Relaxed structures from a DFT study of these cases:
- pseudomorphic Ag on Os(0001)
- Ag (Fm-3m)

They can include metastable forms and reference structures, such as a clean host or a free molecule. Learned potentials proposed many of the starting structures, and made any amorphous part.

A clean slab (Os8), relaxed in r2SCAN+rVV10 with the first 2 atoms held:
8
Lattice="2.7307 0 0 1.3654 2.3649 0 0 0 37.1" pbc="T T F"
Os 0 0 2
Os 2.731 1.577 4.155
Os 0 0 6.3
Os 2.731 1.577 8.463
Os 0 0 10.611
Os 2.731 1.577 12.775
Os 0 0 14.933
Os 2.731 1.577 17.009

Whole layers (AgOs8), relaxed in r2SCAN+rVV10 with the first 2 atoms held:
9
Lattice="2.7307 0 0 1.3654 2.3649 0 0 0 37.1" pbc="T T F"
Os 0 0 2
Os 2.731 1.577 4.155
Os 0 0 6.301
Os 2.731 1.577 8.466
Os 0 0 10.613
Os 2.731 1.576 12.779
Os 0 0 14.939
Os 2.731 1.576 17.013
Ag 2.73 0 19.453

Whole layers (AgOs8), relaxed in r2SCAN+rVV10 with the first 2 atoms held:
9
Lattice="2.7307 0 0 1.3654 2.3649 0 0 0 37.1" pbc="T T F"
Os 0 0 2
Os 2.731 1.577 4.155
Os 2.731 0.002 6.3
Os 2.731 1.58 8.465
Os 2.731 0.004 10.611
Os 2.731 1.582 12.778
Os 2.731 0.006 14.934
Os 2.731 1.583 17.011
Ag 1.365 0.797 19.458

A clean slab (Os8), relaxed in PBEsol with the first 2 atoms held:
8
Lattice="2.7284 0 0 1.3642 2.3629 0 0 0 37.0688" pbc="T T F"
Os 0 0 1.998
Os 2.728 1.575 4.151
Os 0 0 6.297
Os 2.728 1.575 8.461
Os 0 0 10.609
Os 2.728 1.575 12.774
Os 0 0 14.932
Os 2.728 1.575 17.008

Whole layers (AgOs8), relaxed in PBEsol with the first 2 atoms held:
9
Lattice="2.7284 0 0 1.3642 2.3629 0 0 0 37.0688" pbc="T T F"
Os 0 0 1.998
Os 2.728 1.575 4.151
Os 2.728 0.001 6.297
Os 2.728 1.577 8.462
Os 2.728 0.002 10.607
Os 2.728 1.578 12.775
Os 2.728 0.002 14.931
Os 2.728 1.577 17.009
Ag 1.364 0.783 19.428

A clean slab (Os8), relaxed in rev-vdW-DF2 with the first 2 atoms held:
8
Lattice="2.7462 0 0 1.3731 2.3783 0 0 0 37.3107" pbc="T T F"
Os 0 0 2.011
Os 2.746 1.585 4.178
Os 0 0 6.336
Os 2.746 1.585 8.513
Os 0 0 10.674
Os 2.746 1.585 12.852
Os 0 0 15.022
Os 2.746 1.585 17.113

Whole layers (AgOs8), relaxed in rev-vdW-DF2 with the first 2 atoms held:
9
Lattice="2.7462 0 0 1.3731 2.3783 0 0 0 37.3107" pbc="T T F"
Os 0 0 2.011
Os 2.746 1.585 4.178
Os 0 0 6.336
Os 2.746 1.585 8.515
Os 0 0 10.674
Os 2.746 1.586 12.854
Os 0 0 15.025
Os 2.746 1.586 17.114
Ag 1.373 0.796 19.57

A clean slab (Os8), relaxed in RPBE with the first 2 atoms held:
8
Lattice="2.7636 0 0 1.3818 2.3934 0 0 0 37.5471" pbc="T T F"
Os 0 0 2.024
Os 2.764 1.596 4.205
Os 0 0 6.376
Os 2.764 1.596 8.567
Os 0 0 10.74
Os 2.764 1.596 12.931
Os 0 0 15.116
Os 2.764 1.596 17.215

Whole layers (AgOs8), relaxed in RPBE with the first 2 atoms held:
9
Lattice="2.7636 0 0 1.3818 2.3934 0 0 0 37.5471" pbc="T T F"
Os 0 0 2.024
Os 2.764 1.596 4.205
Os 2.764 0.001 6.376
Os 2.764 1.599 8.569
Os 2.764 0.004 10.74
Os 2.764 1.601 12.935
Os 2.764 0.006 15.118
Os 2.764 1.601 17.217
Ag 1.382 0.802 19.728

Whole layers (Ag2Os8), relaxed in r2SCAN+rVV10 with the first 2 atoms held:
10
Lattice="2.7307 0 0 1.3654 2.3649 0 0 0 37.1" pbc="T T F"
Os 0 0 2
Os 2.731 1.577 4.155
Os 2.729 0.001 6.302
Os 2.728 1.578 8.466
Os 2.726 0.002 10.613
Os 2.725 1.579 12.783
Os 2.723 0.003 14.934
Os 2.723 1.579 17.017
Ag 1.346 0.79 19.457
Ag 2.695 1.576 21.924

Whole layers (Ag2Os8), relaxed in r2SCAN+rVV10 with the first 2 atoms held:
10
Lattice="2.7307 0 0 1.3654 2.3649 0 0 0 37.1" pbc="T T F"
Os 0 0 2
Os 2.731 1.577 4.155
Os 2.731 0.001 6.302
Os 2.731 1.579 8.466
Os 2.731 0.004 10.613
Os 2.731 1.581 12.783
Os 2.731 0.006 14.933
Os 2.731 1.583 17.017
Ag 1.365 0.802 19.454
Ag 2.731 0.026 21.913

Whole layers (Ag2Os8), relaxed in PBEsol with the first 2 atoms held:
10
Lattice="2.7284 0 0 1.3642 2.3629 0 0 0 37.0688" pbc="T T F"
Os 0 0 1.998
Os 2.728 1.575 4.151
Os 1.364 2.362 6.298
Os 2.728 1.573 8.462
Os 1.364 2.359 10.609
Os 2.728 1.571 12.778
Os 1.364 2.358 14.929
Os 2.728 1.57 17.014
Ag 1.364 0.777 19.427
Ag 1.364 2.348 21.859

Whole layers (Ag2Os8), relaxed in rev-vdW-DF2 with the first 2 atoms held:
10
Lattice="2.7462 0 0 1.3731 2.3783 0 0 0 37.3107" pbc="T T F"
Os 0 0 2.011
Os 2.746 1.585 4.178
Os 1.373 2.376 6.337
Os 2.746 1.581 8.514
Os 1.373 2.372 10.674
Os 2.746 1.577 12.857
Os 1.373 2.368 15.021
Os 2.746 1.574 17.118
Ag 1.373 0.772 19.564
Ag 1.375 2.348 22.048

Whole layers (Ag2Os8), relaxed in RPBE with the first 2 atoms held:
10
Lattice="2.7636 0 0 1.3818 2.3934 0 0 0 37.5471" pbc="T T F"
Os 0 0 2.024
Os 2.764 1.596 4.205
Os 2.764 0.001 6.376
Os 2.764 1.598 8.567
Os 2.764 0.004 10.739
Os 2.764 1.601 12.936
Os 2.764 0.006 15.114
Os 2.764 1.602 17.218
Ag 1.382 0.813 19.717
Ag 2.764 0.029 22.3

Whole layers (Ag3Os8), relaxed in r2SCAN+rVV10 with the first 2 atoms held:
11
Lattice="2.7307 0 0 1.3654 2.3649 0 0 0 37.1" pbc="T T F"
Os 0 0 2
Os 2.731 1.577 4.155
Os 2.73 0.002 6.301
Os 2.729 1.58 8.464
Os 2.729 0.005 10.611
Os 2.728 1.584 12.78
Os 2.728 0.009 14.93
Os 2.727 1.586 17.014
Ag 1.36 0.806 19.454
Ag 2.726 0.031 21.902
Ag 1.357 0.823 24.387

Whole layers (Ag3Os8), relaxed in r2SCAN+rVV10 with the first 2 atoms held:
11
Lattice="2.7307 0 0 1.3654 2.3649 0 0 0 37.1" pbc="T T F"
Os 0 0 2
Os 2.731 1.577 4.155
Os 2.731 0.001 6.301
Os 2.731 1.578 8.463
Os 2.731 0.002 10.609
Os 2.731 1.579 12.778
Os 2.731 0.004 14.927
Os 2.731 1.581 17.011
Ag 1.365 0.799 19.449
Ag 2.731 0.028 21.893
Ag 2.731 1.624 24.375

Whole layers (Ag3Os8), relaxed in PBEsol with the first 2 atoms held:
11
Lattice="2.7284 0 0 1.3642 2.3629 0 0 0 37.0688" pbc="T T F"
Os 0 0 1.998
Os 2.728 1.575 4.151
Os 1.364 2.36 6.298
Os 2.728 1.57 8.461
Os 1.364 2.355 10.609
Os 2.728 1.565 12.778
Os 1.364 2.35 14.928
Os 2.728 1.561 17.014
Ag 1.364 0.769 19.433
Ag 1.364 2.338 21.859
Ag 2.728 1.54 24.308

Whole layers (Ag3Os8), relaxed in rev-vdW-DF2 with the first 2 atoms held:
11
Lattice="2.7462 0 0 1.3731 2.3783 0 0 0 37.3107" pbc="T T F"
Os 0 0 2.011
Os 2.746 1.585 4.178
Os 2.746 0.001 6.337
Os 2.746 1.587 8.514
Os 2.746 0.003 10.674
Os 2.746 1.589 12.857
Os 2.746 0.004 15.02
Os 2.746 1.59 17.118
Ag 1.373 0.802 19.569
Ag 2.746 0.019 22.038
Ag 2.746 1.611 24.544

Whole layers (Ag3Os8), relaxed in RPBE with the first 2 atoms held:
11
Lattice="2.7636 0 0 1.3818 2.3934 0 0 0 37.5471" pbc="T T F"
Os 0 0 2.024
Os 2.764 1.596 4.205
Os 1.382 2.391 6.377
Os 2.764 1.591 8.567
Os 1.382 2.387 10.739
Os 2.764 1.587 12.936
Os 1.382 2.383 15.113
Os 2.764 1.584 17.218
Ag 1.382 0.774 19.721
Ag 1.382 2.347 22.278
Ag 2.764 1.539 24.898

Whole layers (AgOs8), relaxed in r2SCAN+rVV10 with the first 2 atoms held:
9
Lattice="2.7307 0 0 1.3654 2.3649 0 0 0 37.1" pbc="T T F"
Os 0 0 2
Os 2.731 1.577 4.155
Os 0 0 6.293
Os 2.731 1.577 8.456
Os 0 0 10.632
Os 2.731 1.577 12.774
Os 0 0 14.861
Ag 2.731 1.576 17.296
Os 1.366 2.365 19.668

Whole layers (AgOs8), relaxed in r2SCAN+rVV10 with the first 2 atoms held:
9
Lattice="2.7307 0 0 1.3654 2.3649 0 0 0 37.1" pbc="T T F"
Os 0 0 2
Os 2.731 1.577 4.155
Os 1.365 2.364 6.293
Os 2.731 1.576 8.456
Os 1.365 2.363 10.632
Os 2.731 1.575 12.776
Os 1.365 2.363 14.861
Ag 2.731 1.574 17.293
Os 1.365 0.785 19.659

Whole layers (AgOs8), relaxed in PBEsol with the first 2 atoms held:
9
Lattice="2.7284 0 0 1.3642 2.3629 0 0 0 37.0688" pbc="T T F"
Os 0 0 1.998
Os 2.728 1.575 4.151
Os 2.728 0.001 6.289
Os 2.728 1.578 8.452
Os 2.728 0.004 10.627
Os 2.728 1.58 12.77
Os 2.728 0.005 14.856
Ag 2.728 1.584 17.265
Os 1.364 0.798 19.603

Whole layers (AgOs8), relaxed in rev-vdW-DF2 with the first 2 atoms held:
9
Lattice="2.7462 0 0 1.3731 2.3783 0 0 0 37.3107" pbc="T T F"
Os 0 0 2.011
Os 2.746 1.585 4.178
Os 1.373 2.378 6.329
Os 2.746 1.584 8.506
Os 1.373 2.377 10.695
Os 2.746 1.583 12.852
Os 1.373 2.376 14.95
Ag 2.746 1.583 17.39
Os 1.373 0.79 19.764

Whole layers (AgOs8), relaxed in RPBE with the first 2 atoms held:
9
Lattice="2.7636 0 0 1.3818 2.3934 0 0 0 37.5471" pbc="T T F"
Os 0 0 2.024
Os 2.764 1.596 4.205
Os 1.382 2.392 6.368
Os 2.764 1.593 8.557
Os 1.382 2.39 10.76
Os 2.764 1.592 12.929
Os 1.382 2.389 15.037
Ag 2.764 1.59 17.529
Os 1.382 0.791 19.946
